Relaxed surfaces of La2Ir2Ga (Cmce)

Miller indices refer to the conventional cell with roughly a = 5.9 Å, b = 9.8 Å, c = 7.7 Å. A slab's termination, or an adsorbate's site, needn't be the most stable one. Unless it was free, the lattice is the bulk crystal's, which may come from another functional.

A (010) slab with H added as an adsorbate (Ga4HIr8La8), relaxed in r2SCAN with the first 10 atoms held:
21
Lattice="5.9615 0 0 0 7.5309 0 0 0 23.7997" pbc="T T F"
La 0 0.32 6.643
La 2.981 3.446 6.643
Ir 1.49 5.648 7.836
Ir 4.471 5.648 7.836
Ga 2.981 0.098 7.902
Ga 0 3.667 7.902
Ir 1.49 1.883 8.812
Ir 4.471 1.883 8.812
La 2.981 4.449 10.033
La 0 6.848 10.033
La 3.001 0.701 11.346
La 5.94 3.076 11.358
Ir 1.493 5.67 12.513
Ir 4.47 5.671 12.491
Ga 3.014 3.86 13.337
Ga 5.93 7.489 13.309
Ir 1.5 1.897 13.55
Ir 4.46 1.896 13.55
La 0.12 4.213 14.757
La 2.847 7.117 14.76
H 1.44 5.698 16.123
